Relaxed structures from a DFT study of an adlayer of atomic H on Si-terminated IrSi(011) (axes b < a < c)

They can include metastable forms and reference structures, such as a clean host or a free molecule. Learned potentials proposed many of the starting structures, and made any amorphous part.

A slab (H36Ir48Si48), relaxed in rev-vdW-DF2 with the first 48 atoms held:
132
Lattice="13.176 0 0 -5.5698 11.9409 0 0 0 22.5" pbc="T T F"
Si 6.923 2.416 6
Si -0.296 2.818 6
Si 2.237 5.401 6
Si 8.194 5.803 6
Si -2.449 8.386 6
Si 3.507 8.788 6
Si 6.04 11.371 6
Si -1.179 11.774 6
Ir 0.398 0.6 6.788
Ir 4.62 2.107 6.788
Ir 8.888 3.585 6.788
Ir -0.066 5.092 6.788
Ir 4.201 6.571 6.788
Ir 8.423 8.078 6.788
Ir -0.485 9.556 6.788
Ir 3.737 11.063 6.788
Ir 6.696 0.194 7.05
Ir 10.963 1.672 7.05
Ir 2.009 3.179 7.05
Ir 6.277 4.657 7.05
Ir -2.677 6.164 7.05
Ir 1.59 7.643 7.05
Ir 5.812 9.15 7.05
Ir -3.096 10.628 7.05
Si 2.703 0.961 7.837
Si 8.66 1.364 7.837
Si 11.193 3.947 7.837
Si 3.973 4.349 7.837
Si 6.506 6.932 7.837
Si -0.713 7.334 7.837
Si 1.82 9.917 7.837
Si 7.777 10.319 7.837
Si 12.434 0.724 8.916
Si 5.215 1.126 8.916
Si 7.747 3.709 8.916
Si 0.528 4.111 8.916
Si 3.061 6.694 8.916
Si 9.018 7.096 8.916
Si -1.625 9.68 8.916
Si 4.331 10.082 8.916
Ir 10.131 0.415 9.704
Ir 1.222 1.894 9.704
Ir 5.444 3.401 9.704
Ir 9.712 4.879 9.704
Ir 0.758 6.386 9.704
Ir 5.025 7.864 9.704
Ir -3.929 9.371 9.704
Ir 0.339 10.849 9.704
Ir 7.51 1.477 9.933
Ir 2.823 4.463 9.934
Ir -1.863 7.447 9.933
Ir 6.626 10.433 9.934
Ir 3.312 0.011 10.003
Ir -1.375 2.996 10.002
Ir 7.115 5.981 10.003
Ir 2.428 8.966 10.002
Si 3.532 2.293 10.702
Si -1.155 5.278 10.702
Si 7.335 8.263 10.702
Si 2.649 11.248 10.702
Si 9.445 2.666 10.771
Si 4.759 5.651 10.77
Si 0.072 8.636 10.771
Si -4.614 11.621 10.77
Si 0.151 2.038 11.825
Si 6.126 2.456 11.812
Si 8.641 5.024 11.825
Si 1.439 5.441 11.812
Si 3.954 8.009 11.825
Si -3.247 8.426 11.812
Si -0.732 10.994 11.825
Si 5.242 11.411 11.812
Ir 10.874 1.788 12.568
Ir 6.187 4.774 12.569
Ir 1.501 7.759 12.568
Ir -3.186 10.744 12.568
Ir 6.888 0.3 12.666
Ir 2.201 3.285 12.667
Ir -2.485 6.271 12.667
Ir 6.004 9.255 12.667
Ir 4.175 1.181 12.843
Ir -0.512 4.166 12.843
Ir 7.978 7.151 12.843
Ir 3.292 10.136 12.842
Ir 8.29 2.97 13.323
Ir 3.602 5.955 13.322
Ir -1.084 8.941 13.324
Ir 7.406 11.925 13.322
Si 9.091 0.605 13.627
Si 4.405 3.59 13.628
Si -0.282 6.575 13.628
Si 8.208 9.56 13.628
Si 1.961 1.113 13.755
Si 10.45 4.1 13.755
Si 5.763 7.084 13.754
Si 1.077 10.07 13.755
H 4.235 0.161 14.106
H -0.453 3.145 14.105
H 8.038 6.13 14.105
H 3.35 9.116 14.105
H 11.005 1.822 14.15
H 6.319 4.807 14.151
H 1.632 7.793 14.151
H -3.054 10.777 14.151
H 6.681 0.373 14.257
H 4.691 1.558 14.304
H 1.996 3.357 14.258
H 0.003 4.544 14.304
H -2.692 6.343 14.257
H 8.493 7.527 14.305
H 5.799 9.327 14.258
H 3.807 10.514 14.303
H -0.117 1.191 14.359
H 7.087 2.8 14.362
H 8.371 4.175 14.361
H 2.399 5.785 14.362
H 3.684 7.161 14.359
H -2.287 8.773 14.364
H -1.002 10.147 14.36
H 6.203 11.757 14.363
H 8.703 2.289 14.721
H 4.016 5.274 14.721
H -0.67 8.26 14.722
H 7.819 11.244 14.721
H 9.337 0.396 15.097
H 4.651 3.381 15.097
H -0.036 6.366 15.097
H 8.454 9.351 15.097
H 2.063 1.152 15.248
H 10.552 4.14 15.248
H 5.865 7.124 15.248
H 1.179 10.11 15.248

A slab (H36Ir48Si48), relaxed in rev-vdW-DF2 with the first 48 atoms held:
132
Lattice="13.176 0 0 -5.5698 11.9409 0 0 0 22.5" pbc="T T F"
Si 6.923 2.416 6
Si -0.296 2.818 6
Si 2.237 5.401 6
Si 8.194 5.803 6
Si -2.449 8.386 6
Si 3.507 8.788 6
Si 6.04 11.371 6
Si -1.179 11.774 6
Ir 0.398 0.6 6.788
Ir 4.62 2.107 6.788
Ir 8.888 3.585 6.788
Ir -0.066 5.092 6.788
Ir 4.201 6.571 6.788
Ir 8.423 8.078 6.788
Ir -0.485 9.556 6.788
Ir 3.737 11.063 6.788
Ir 6.696 0.194 7.05
Ir 10.963 1.672 7.05
Ir 2.009 3.179 7.05
Ir 6.277 4.657 7.05
Ir -2.677 6.164 7.05
Ir 1.59 7.643 7.05
Ir 5.812 9.15 7.05
Ir -3.096 10.628 7.05
Si 2.703 0.961 7.837
Si 8.66 1.364 7.837
Si 11.193 3.947 7.837
Si 3.973 4.349 7.837
Si 6.506 6.932 7.837
Si -0.713 7.334 7.837
Si 1.82 9.917 7.837
Si 7.777 10.319 7.837
Si 12.434 0.724 8.916
Si 5.215 1.126 8.916
Si 7.747 3.709 8.916
Si 0.528 4.111 8.916
Si 3.061 6.694 8.916
Si 9.018 7.096 8.916
Si -1.625 9.68 8.916
Si 4.331 10.082 8.916
Ir 10.131 0.415 9.704
Ir 1.222 1.894 9.704
Ir 5.444 3.401 9.704
Ir 9.712 4.879 9.704
Ir 0.758 6.386 9.704
Ir 5.025 7.864 9.704
Ir -3.929 9.371 9.704
Ir 0.339 10.849 9.704
Ir 3.329 0.007 9.943
Ir 7.131 5.975 9.942
Ir 7.515 1.479 9.975
Ir -1.867 7.455 9.959
Ir 2.425 8.971 10.029
Ir -1.377 2.996 10.09
Ir 2.853 4.484 10.084
Ir 6.653 10.467 10.082
Si 4.867 5.652 10.649
Si -4.502 11.614 10.649
Si -1.213 5.305 10.691
Si 2.614 11.256 10.718
Si 3.57 2.241 10.836
Si 7.365 8.216 10.831
Si 0.063 8.661 10.818
Si 9.453 2.668 10.856
Si 0.174 2.001 11.794
Si 6.197 2.487 11.804
Si 8.659 5.141 11.84
Si 1.297 5.431 11.776
Si 3.948 7.994 11.804
Si -3.177 8.464 11.803
Si -0.706 11.104 11.85
Si 5.093 11.444 11.795
Ir 6.304 4.798 12.556
Ir 1.522 7.724 12.594
Ir -3.062 10.771 12.556
Ir 3.569 5.745 12.746
Ir 6.899 0.349 12.847
Ir 10.932 1.766 12.769
Ir 2.083 3.205 12.803
Ir -0.554 4.17 12.752
Ir -2.471 6.331 12.834
Ir 5.898 9.181 12.786
Ir 7.384 11.716 12.752
Ir 3.267 10.151 12.853
Ir 4.18 1.319 13.178
Ir 7.979 7.286 13.176
Ir 8.333 2.971 13.427
Ir -1.039 8.927 13.403
H -0.946 2.69 13.628
Si 5.584 6.936 13.637
Si 1.794 0.959 13.653
Si 4.465 3.68 13.691
H 2.402 4.761 13.66
Si -0.213 6.529 13.678
Si 8.282 9.642 13.683
H 6.229 10.719 13.659
Si 9.112 0.598 13.759
Si 10.44 4.101 13.814
Si 1.089 10.001 13.818
H 5.76 1.228 13.881
H 9.546 7.173 13.89
H 3.229 9.035 14.035
H 6.361 4.802 14.147
H -2.994 10.763 14.147
H 1.79 7.586 14.164
H 12.956 0.216 14.295
H 11.058 1.396 14.32
H -0.134 4.346 14.289
H 3.539 6.224 14.278
H 7.993 6.163 14.345
H 5.586 9.043 14.344
H 3.78 10.5 14.324
H 4.197 0.201 14.353
H 6.924 0.187 14.446
H 1.723 3.076 14.354
H 8.475 4.221 14.419
H -2.37 6.24 14.435
H -0.9 10.161 14.409
H 7.129 2.907 14.477
H -2.221 8.856 14.477
H 3.988 1.636 14.746
H 7.766 7.607 14.739
H 8.731 2.303 14.831
H -0.604 8.218 14.777
H 1.635 0.916 15.139
H 0.055 6.259 15.126
H 5.42 6.9 15.122
H 9.298 0.341 15.226
H 4.561 3.836 15.178
H 8.373 9.798 15.171
H 10.672 4.093 15.293
H 1.258 10.011 15.307

A slab (H36Ir48Si48), relaxed in rev-vdW-DF2 with the first 48 atoms held:
132
Lattice="13.176 0 0 -5.5698 11.9409 0 0 0 22.5" pbc="T T F"
Si 6.923 2.416 6
Si -0.296 2.818 6
Si 2.237 5.401 6
Si 8.194 5.803 6
Si -2.449 8.386 6
Si 3.507 8.788 6
Si 6.04 11.371 6
Si -1.179 11.774 6
Ir 0.398 0.6 6.788
Ir 4.62 2.107 6.788
Ir 8.888 3.585 6.788
Ir -0.066 5.092 6.788
Ir 4.201 6.571 6.788
Ir 8.423 8.078 6.788
Ir -0.485 9.556 6.788
Ir 3.737 11.063 6.788
Ir 6.696 0.194 7.05
Ir 10.963 1.672 7.05
Ir 2.009 3.179 7.05
Ir 6.277 4.657 7.05
Ir -2.677 6.164 7.05
Ir 1.59 7.643 7.05
Ir 5.812 9.15 7.05
Ir -3.096 10.628 7.05
Si 2.703 0.961 7.837
Si 8.66 1.364 7.837
Si 11.193 3.947 7.837
Si 3.973 4.349 7.837
Si 6.506 6.932 7.837
Si -0.713 7.334 7.837
Si 1.82 9.917 7.837
Si 7.777 10.319 7.837
Si 12.434 0.724 8.916
Si 5.215 1.126 8.916
Si 7.747 3.709 8.916
Si 0.528 4.111 8.916
Si 3.061 6.694 8.916
Si 9.018 7.096 8.916
Si -1.625 9.68 8.916
Si 4.331 10.082 8.916
Ir 10.131 0.415 9.704
Ir 1.222 1.894 9.704
Ir 5.444 3.401 9.704
Ir 9.712 4.879 9.704
Ir 0.758 6.386 9.704
Ir 5.025 7.864 9.704
Ir -3.929 9.371 9.704
Ir 0.339 10.849 9.704
Ir 7.513 1.478 9.928
Ir 2.826 4.464 9.934
Ir 6.632 10.435 9.94
Ir 3.316 0.012 10.021
Ir -1.375 2.999 9.999
Ir 7.119 5.983 10.002
Ir -1.874 7.434 9.956
Ir 2.426 8.968 9.995
Si 3.53 2.296 10.697
Si -1.158 5.278 10.728
Si 7.328 8.264 10.706
Si 2.648 11.247 10.709
Si 9.447 2.67 10.771
Si 4.764 5.653 10.782
Si 0.07 8.638 10.789
Si -4.601 11.613 10.794
Si 0.157 2.05 11.825
Si 6.134 2.469 11.808
Si 8.667 5.036 11.829
Si 1.456 5.435 11.804
Si 3.963 8.019 11.828
Si -3.286 8.434 11.786
Si -0.689 10.995 11.835
Si 5.237 11.404 11.812
Ir 1.557 7.713 12.541
Ir 10.89 1.784 12.553
Ir 6.208 4.766 12.567
Ir -3.162 10.717 12.606
Ir 6.912 0.352 12.657
Ir 2.208 3.285 12.666
Ir 5.999 9.265 12.679
Ir 4.168 1.164 12.833
Ir -2.484 6.3 12.793
Ir 7.975 7.154 12.848
Ir -0.5 4.19 12.875
Ir 3.268 10.146 12.873
Ir -0.948 8.945 13.209
Ir 8.322 2.986 13.328
Ir 3.644 5.935 13.33
Ir 7.423 11.924 13.332
Si 9.108 0.608 13.629
Si 4.425 3.57 13.624
Si -0.204 6.581 13.648
H -2.274 7.777 13.706
Si 8.205 9.561 13.651
Si 1.966 1.117 13.764
Si 10.484 4.047 13.809
Si 5.762 7.096 13.77
Si 1.036 10.155 13.779
H 4.255 0.073 14.024
H 11.032 1.804 14.136
H -0.42 3.155 14.127
H 6.333 4.787 14.149
H 7.977 6.132 14.11
H 1.7 7.785 14.117
H 3.295 9.11 14.122
H 6.695 0.43 14.247
H -3.041 10.708 14.195
H 4.635 1.512 14.317
H 2.012 3.36 14.258
H 0.03 4.557 14.336
H 8.482 7.549 14.306
H 5.777 9.342 14.268
H 3.779 10.511 14.336
H -0.113 1.2 14.359
H 7.121 2.827 14.372
H 8.407 4.198 14.36
H 2.438 5.764 14.367
H -2.821 6.064 14.355
H 3.701 7.141 14.37
H -1.705 9.667 14.439
H 6.218 11.754 14.37
H 8.72 2.29 14.724
H 4.056 5.253 14.728
H -0.603 8.473 14.719
H 7.835 11.261 14.738
H 9.362 0.412 15.098
H 4.679 3.35 15.089
H -0.01 6.434 15.129
H 8.423 9.347 15.123
H 2.075 1.162 15.256
H 10.6 4.027 15.301
H 5.879 7.138 15.262
H 1.1 10.243 15.274

A slab (H36Ir48Si48), relaxed in rev-vdW-DF2 with the first 48 atoms held:
132
Lattice="13.176 0 0 -5.5698 11.9409 0 0 0 22.5" pbc="T T F"
Si 6.923 2.416 6
Si -0.296 2.818 6
Si 2.237 5.401 6
Si 8.194 5.803 6
Si -2.449 8.386 6
Si 3.507 8.788 6
Si 6.04 11.371 6
Si -1.179 11.774 6
Ir 0.398 0.6 6.788
Ir 4.62 2.107 6.788
Ir 8.888 3.585 6.788
Ir -0.066 5.092 6.788
Ir 4.201 6.571 6.788
Ir 8.423 8.078 6.788
Ir -0.485 9.556 6.788
Ir 3.737 11.063 6.788
Ir 6.696 0.194 7.05
Ir 10.963 1.672 7.05
Ir 2.009 3.179 7.05
Ir 6.277 4.657 7.05
Ir -2.677 6.164 7.05
Ir 1.59 7.643 7.05
Ir 5.812 9.15 7.05
Ir -3.096 10.628 7.05
Si 2.703 0.961 7.837
Si 8.66 1.364 7.837
Si 11.193 3.947 7.837
Si 3.973 4.349 7.837
Si 6.506 6.932 7.837
Si -0.713 7.334 7.837
Si 1.82 9.917 7.837
Si 7.777 10.319 7.837
Si 12.434 0.724 8.916
Si 5.215 1.126 8.916
Si 7.747 3.709 8.916
Si 0.528 4.111 8.916
Si 3.061 6.694 8.916
Si 9.018 7.096 8.916
Si -1.625 9.68 8.916
Si 4.331 10.082 8.916
Ir 10.131 0.415 9.704
Ir 1.222 1.894 9.704
Ir 5.444 3.401 9.704
Ir 9.712 4.879 9.704
Ir 0.758 6.386 9.704
Ir 5.025 7.864 9.704
Ir -3.929 9.371 9.704
Ir 0.339 10.849 9.704
Ir 7.509 1.471 9.938
Ir 11.778 2.966 9.937
Ir 2.836 4.479 9.933
Ir 2.436 8.935 9.919
Ir 6.642 10.439 9.949
Ir 7.116 5.972 10.009
Ir 3.313 0.002 10.063
Ir -1.831 7.519 10.098
Si 3.529 2.309 10.67
Si -1.194 5.268 10.67
Si 7.314 8.257 10.704
Si 0.184 8.639 10.697
Si 2.628 11.229 10.675
Si 9.441 2.661 10.796
Si 4.769 5.655 10.808
Si -4.608 11.614 10.835
Si 0.124 2.054 11.825
Si 6.171 2.452 11.809
Si 8.633 4.995 11.85
Si 1.495 5.456 11.816
Si -3.407 8.445 11.809
Si -0.715 10.963 11.834
Si 5.277 11.428 11.819
Si 3.97 8.029 11.851
Ir 10.938 1.822 12.554
Ir 2.137 3.264 12.615
Ir -0.504 4.259 12.624
Ir 6.211 4.718 12.586
Ir 1.63 7.759 12.563
Ir 3.296 10.227 12.644
Ir 4.103 1.135 12.726
Ir 5.949 9.265 12.694
Ir 6.888 0.32 12.762
Ir -2.586 6.213 12.752
Ir -3.164 10.725 12.771
Ir 7.92 7.151 12.858
Ir -1.029 8.725 12.899
Ir 3.655 5.891 13.336
Ir 7.408 11.915 13.347
Ir 8.335 2.91 13.369
Si 9.192 0.479 13.61
Si 4.393 3.481 13.593
Si -0.176 6.436 13.574
Si 1.074 9.954 13.585
H 5.499 0.765 13.742
Si 10.549 3.992 13.741
H -2.205 7.641 13.716
Si 8.132 9.546 13.718
Si 1.938 1.133 13.771
Si 5.724 7.113 13.808
H -2.103 9.746 13.819
H 11.12 1.9 14.134
H 7.889 6.088 14.086
H 1.76 7.872 14.147
H 1.763 3.448 14.169
H 6.327 4.706 14.167
H 5.511 9.428 14.236
H 4.078 1.043 14.348
H -0.118 1.214 14.349
H 10.266 5.977 14.306
H 8.457 7.515 14.316
H 6.967 0.337 14.362
H 7.154 2.837 14.441
H 8.567 4.113 14.403
H 2.441 5.683 14.358
H 3.641 7.076 14.4
H -3.025 10.924 14.354
H 6.189 11.768 14.375
H -0.754 8.814 14.481
H 8.76 2.164 14.732
H 4.078 5.198 14.724
H 7.765 11.294 14.788
H 4.638 3.208 15.047
H 9.511 0.203 15.055
H -0.029 6.362 15.066
H 1.016 10.004 15.082
H 10.801 3.975 15.22
H 8.312 9.327 15.192
H 2.019 1.265 15.257
H 5.841 7.169 15.298
H 3.537 9.283 16.062
H -0.056 3.457 16.235
H 0.37 2.986 16.639
H 3.681 8.792 16.615

A slab (H37Ir48Si48), relaxed in rev-vdW-DF2 with the first 48 atoms held:
133
Lattice="13.176 0 0 -5.5698 11.9409 0 0 0 22.5" pbc="T T F"
Si 6.923 2.416 6
Si -0.296 2.818 6
Si 2.237 5.401 6
Si 8.194 5.803 6
Si -2.449 8.386 6
Si 3.507 8.788 6
Si 6.04 11.371 6
Si -1.179 11.774 6
Ir 0.398 0.6 6.788
Ir 4.62 2.107 6.788
Ir 8.888 3.585 6.788
Ir -0.066 5.092 6.788
Ir 4.201 6.571 6.788
Ir 8.423 8.078 6.788
Ir -0.485 9.556 6.788
Ir 3.737 11.063 6.788
Ir 6.696 0.194 7.05
Ir 10.963 1.672 7.05
Ir 2.009 3.179 7.05
Ir 6.277 4.657 7.05
Ir -2.677 6.164 7.05
Ir 1.59 7.643 7.05
Ir 5.812 9.15 7.05
Ir -3.096 10.628 7.05
Si 2.703 0.961 7.837
Si 8.66 1.364 7.837
Si 11.193 3.947 7.837
Si 3.973 4.349 7.837
Si 6.506 6.932 7.837
Si -0.713 7.334 7.837
Si 1.82 9.917 7.837
Si 7.777 10.319 7.837
Si 12.434 0.724 8.916
Si 5.215 1.126 8.916
Si 7.747 3.709 8.916
Si 0.528 4.111 8.916
Si 3.061 6.694 8.916
Si 9.018 7.096 8.916
Si -1.625 9.68 8.916
Si 4.331 10.082 8.916
Ir 10.131 0.415 9.704
Ir 1.222 1.894 9.704
Ir 5.444 3.401 9.704
Ir 9.712 4.879 9.704
Ir 0.758 6.386 9.704
Ir 5.025 7.864 9.704
Ir -3.929 9.371 9.704
Ir 0.339 10.849 9.704
Ir 7.522 1.49 9.941
Ir 11.779 2.963 9.937
Ir 2.843 4.485 9.934
Ir 6.63 10.433 9.935
Ir -2.276 11.915 9.926
Ir 7.122 5.981 10.013
Ir -1.859 7.456 9.967
Ir 2.431 8.964 10.023
Si 3.519 2.274 10.638
Si -1.194 5.275 10.659
Si 7.326 8.266 10.711
Si 2.649 11.249 10.703
Si 9.451 2.676 10.776
Si 4.775 5.654 10.8
Si 0.086 8.63 10.829
Si -4.606 11.618 10.78
Si 0.128 2.04 11.833
Si 6.171 2.498 11.831
Si 8.665 5.051 11.838
Si 1.48 5.494 11.813
Si 3.973 8.008 11.838
Si -3.256 8.437 11.8
Si 5.268 11.405 11.823
Si -0.715 10.999 11.856
Ir 10.926 1.805 12.544
Ir 4.19 1.249 12.589
Ir 2.134 3.271 12.581
Ir -0.504 4.247 12.596
Ir 6.212 4.777 12.603
Ir 1.529 7.774 12.634
Ir -3.111 10.764 12.556
Ir 6.875 0.322 12.675
Ir 6.02 9.268 12.691
Ir -2.48 6.325 12.779
Ir 3.302 10.142 12.841
Ir 7.97 7.161 12.855
Ir 8.349 2.993 13.333
Ir 3.628 5.902 13.301
Ir 7.447 11.931 13.348
Ir -1.009 8.997 13.517
Si 9.105 0.62 13.621
Si 4.413 3.45 13.578
Si -0.169 6.4 13.624
Si 8.252 9.582 13.623
Si 2.058 1.096 13.672
Si 10.591 4.006 13.727
Si 5.755 7.088 13.769
H -2.308 7.601 13.836
Si 1.127 10.138 13.837
H 11.134 1.858 14.122
H 1.788 3.401 14.147
H 8.003 6.09 14.07
H 3.348 9.088 14.073
H -2.919 10.897 14.128
H 6.461 0.497 14.225
H 6.282 4.744 14.19
H 1.651 7.777 14.216
H 0.011 1.225 14.348
H 2.42 5.668 14.324
H 10.329 5.936 14.304
H 8.425 7.535 14.336
H 5.828 9.348 14.282
H 3.837 10.526 14.291
H 7.149 2.87 14.383
H 8.532 4.194 14.372
H 3.668 7.053 14.401
H -0.87 10.298 14.418
H 6.263 11.816 14.417
H 8.746 2.299 14.731
H 4.013 5.153 14.679
H -2.136 9.082 14.657
H 7.902 11.288 14.747
H -0.475 8.317 14.867
H 4.624 3.173 15.043
H 9.393 0.403 15.081
H 0.016 6.164 15.097
H 8.543 9.365 15.082
H 2.261 1.152 15.156
H 10.816 3.98 15.21
H 5.84 7.134 15.262
H 1.303 10.215 15.32
H 4.521 0.373 16.259
H -0.023 3.263 16.265
H 0.402 2.743 16.606
H -0.707 11.782 16.667

A slab (H37Ir48Si48), relaxed in rev-vdW-DF2 with the first 48 atoms held:
133
Lattice="13.176 0 0 -5.5698 11.9409 0 0 0 22.5" pbc="T T F"
Si 6.923 2.416 6
Si -0.296 2.818 6
Si 2.237 5.401 6
Si 8.194 5.803 6
Si -2.449 8.386 6
Si 3.507 8.788 6
Si 6.04 11.371 6
Si -1.179 11.774 6
Ir 0.398 0.6 6.788
Ir 4.62 2.107 6.788
Ir 8.888 3.585 6.788
Ir -0.066 5.092 6.788
Ir 4.201 6.571 6.788
Ir 8.423 8.078 6.788
Ir -0.485 9.556 6.788
Ir 3.737 11.063 6.788
Ir 6.696 0.194 7.05
Ir 10.963 1.672 7.05
Ir 2.009 3.179 7.05
Ir 6.277 4.657 7.05
Ir -2.677 6.164 7.05
Ir 1.59 7.643 7.05
Ir 5.812 9.15 7.05
Ir -3.096 10.628 7.05
Si 2.703 0.961 7.837
Si 8.66 1.364 7.837
Si 11.193 3.947 7.837
Si 3.973 4.349 7.837
Si 6.506 6.932 7.837
Si -0.713 7.334 7.837
Si 1.82 9.917 7.837
Si 7.777 10.319 7.837
Si 12.434 0.724 8.916
Si 5.215 1.126 8.916
Si 7.747 3.709 8.916
Si 0.528 4.111 8.916
Si 3.061 6.694 8.916
Si 9.018 7.096 8.916
Si -1.625 9.68 8.916
Si 4.331 10.082 8.916
Ir 10.131 0.415 9.704
Ir 1.222 1.894 9.704
Ir 5.444 3.401 9.704
Ir 9.712 4.879 9.704
Ir 0.758 6.386 9.704
Ir 5.025 7.864 9.704
Ir -3.929 9.371 9.704
Ir 0.339 10.849 9.704
Ir 11.783 2.967 9.933
Ir 2.836 4.486 9.936
Ir 6.636 10.434 9.941
Ir 3.327 0.016 10.024
Ir 7.513 1.47 9.961
Ir 7.121 5.98 10.007
Ir -1.86 7.464 9.97
Ir 2.43 8.968 10.019
Si 3.527 2.314 10.661
Si -1.195 5.277 10.657
Si 7.333 8.264 10.706
Si 2.644 11.246 10.727
Si 9.454 2.669 10.774
Si 4.773 5.656 10.788
Si 0.09 8.629 10.815
Si -4.595 11.609 10.805
Si 0.143 2.047 11.827
Si 6.171 2.464 11.809
Si 8.666 5.043 11.838
Si 1.49 5.49 11.813
Si 3.967 8.019 11.834
Si -3.275 8.458 11.804
Si -0.723 10.965 11.849
Si 5.272 11.413 11.812
Ir 10.945 1.828 12.542
Ir 2.145 3.281 12.621
Ir -0.497 4.253 12.595
Ir 6.203 4.752 12.576
Ir 1.53 7.784 12.622
Ir -3.13 10.739 12.635
Ir 4.132 1.158 12.713
Ir 6.018 9.26 12.679
Ir 6.945 0.339 12.823
Ir -2.478 6.334 12.771
Ir 7.963 7.147 12.846
Ir 3.328 10.159 12.861
Ir 3.627 5.926 13.321
Ir 7.422 11.918 13.342
Ir 8.359 3.006 13.369
Ir -1.005 8.996 13.525
Si 4.395 3.508 13.582
Si -0.167 6.405 13.618
Si 8.228 9.559 13.646
Si 9.194 0.638 13.652
H 5.52 0.818 13.746
Si 1.958 1.123 13.743
Si 10.595 4.029 13.729
Si 5.759 7.086 13.769
H -2.321 7.623 13.814
Si 1.163 10.055 13.861
H 11.184 1.929 14.114
H 8.002 6.096 14.079
H 3.399 9.123 14.112
H 1.777 3.438 14.18
H 6.306 4.751 14.16
H 1.664 7.775 14.205
H -2.983 10.847 14.212
H 4.074 1.037 14.334
H 10.337 5.956 14.301
H 8.438 7.53 14.319
H 5.823 9.319 14.272
H 3.874 10.54 14.31
H 6.977 0.402 14.431
H -0.107 1.202 14.358
H 7.17 2.926 14.433
H 8.55 4.228 14.381
H 2.429 5.704 14.359
H 3.674 7.104 14.394
H -0.83 10.298 14.418
H 6.221 11.757 14.387
H 4.045 5.212 14.704
H -2.119 9.083 14.674
H 8.8 2.323 14.758
H 7.847 11.272 14.751
H -0.49 8.289 14.871
H 4.644 3.238 15.038
H 9.511 0.416 15.104
H 0.032 6.166 15.089
H 8.454 9.342 15.117
H 2.049 1.232 15.231
H 10.836 4.006 15.209
H 5.865 7.131 15.262
H 1.336 10.097 15.348
H -0.115 3.246 16.283
H 0.306 2.759 16.672

A slab (H37Ir48Si48), relaxed in rev-vdW-DF2 with the first 48 atoms held:
133
Lattice="13.176 0 0 -5.5698 11.9409 0 0 0 22.5" pbc="T T F"
Si 6.923 2.416 6
Si -0.296 2.818 6
Si 2.237 5.401 6
Si 8.194 5.803 6
Si -2.449 8.386 6
Si 3.507 8.788 6
Si 6.04 11.371 6
Si -1.179 11.774 6
Ir 0.398 0.6 6.788
Ir 4.62 2.107 6.788
Ir 8.888 3.585 6.788
Ir -0.066 5.092 6.788
Ir 4.201 6.571 6.788
Ir 8.423 8.078 6.788
Ir -0.485 9.556 6.788
Ir 3.737 11.063 6.788
Ir 6.696 0.194 7.05
Ir 10.963 1.672 7.05
Ir 2.009 3.179 7.05
Ir 6.277 4.657 7.05
Ir -2.677 6.164 7.05
Ir 1.59 7.643 7.05
Ir 5.812 9.15 7.05
Ir -3.096 10.628 7.05
Si 2.703 0.961 7.837
Si 8.66 1.364 7.837
Si 11.193 3.947 7.837
Si 3.973 4.349 7.837
Si 6.506 6.932 7.837
Si -0.713 7.334 7.837
Si 1.82 9.917 7.837
Si 7.777 10.319 7.837
Si 12.434 0.724 8.916
Si 5.215 1.126 8.916
Si 7.747 3.709 8.916
Si 0.528 4.111 8.916
Si 3.061 6.694 8.916
Si 9.018 7.096 8.916
Si -1.625 9.68 8.916
Si 4.331 10.082 8.916
Ir 10.131 0.415 9.704
Ir 1.222 1.894 9.704
Ir 5.444 3.401 9.704
Ir 9.712 4.879 9.704
Ir 0.758 6.386 9.704
Ir 5.025 7.864 9.704
Ir -3.929 9.371 9.704
Ir 0.339 10.849 9.704
Ir 7.513 1.483 9.94
Ir 11.785 2.969 9.935
Ir 2.834 4.47 9.942
Ir 6.63 10.433 9.936
Ir 3.315 0.01 10.003
Ir 7.121 5.982 10.012
Ir -1.861 7.456 9.966
Ir 2.432 8.97 10.018
Si 3.538 2.289 10.703
Si -1.19 5.274 10.661
Si 7.329 8.267 10.706
Si 2.644 11.256 10.71
Si 9.453 2.67 10.769
Si 4.771 5.653 10.783
Si 0.085 8.632 10.813
Si -4.605 11.622 10.786
Si 0.162 2.058 11.832
Si 6.139 2.467 11.824
Si 8.667 5.044 11.836
Si 1.498 5.496 11.812
Si 3.97 8.023 11.83
Si -3.267 8.439 11.791
Si -0.706 11 11.848
Si 5.272 11.416 11.814
Ir 10.941 1.821 12.541
Ir -0.488 4.25 12.601
Ir 6.197 4.765 12.585
Ir 1.522 7.79 12.617
Ir -3.146 10.724 12.57
Ir 6.915 0.332 12.694
Ir 2.171 3.304 12.666
Ir 6.023 9.272 12.68
Ir 4.173 1.19 12.847
Ir -2.475 6.324 12.772
Ir 7.97 7.155 12.846
Ir 3.317 10.153 12.845
Ir 8.349 2.997 13.338
Ir 3.623 5.97 13.334
Ir 7.444 11.938 13.344
Ir -1.013 8.99 13.506
Si 9.141 0.633 13.617
Si 4.387 3.594 13.639
Si -0.163 6.408 13.617
Si 8.228 9.571 13.636
Si 10.594 4.015 13.719
Si 1.965 1.159 13.779
Si 5.766 7.105 13.773
H -2.314 7.612 13.818
Si 1.14 10.115 13.824
H 4.217 0.189 14.129
H 11.142 1.886 14.119
H 8.004 6.102 14.076
H 3.382 9.116 14.091
H -3.018 10.774 14.148
H 1.757 3.454 14.218
H 6.321 4.769 14.169
H 1.644 7.804 14.2
H 6.707 0.416 14.286
H 4.719 1.566 14.298
H 10.341 5.948 14.302
H 8.45 7.539 14.317
H 5.815 9.335 14.272
H 3.844 10.542 14.297
H -0.119 1.225 14.36
H 7.157 2.89 14.396
H 8.54 4.208 14.363
H 2.424 5.755 14.373
H 3.67 7.169 14.382
H -0.837 10.278 14.422
H 6.247 11.759 14.391
H 8.765 2.307 14.732
H 4.041 5.3 14.736
H -2.135 9.082 14.65
H 7.889 11.29 14.745
H -0.49 8.287 14.849
H 9.433 0.414 15.076
H 4.619 3.385 15.11
H 0.035 6.172 15.088
H 8.476 9.358 15.104
H 10.813 3.992 15.203
H 2.085 1.203 15.269
H 5.876 7.147 15.266
H 1.307 10.176 15.31
H -0.2 3.225 16.28
H 0.236 2.736 16.651
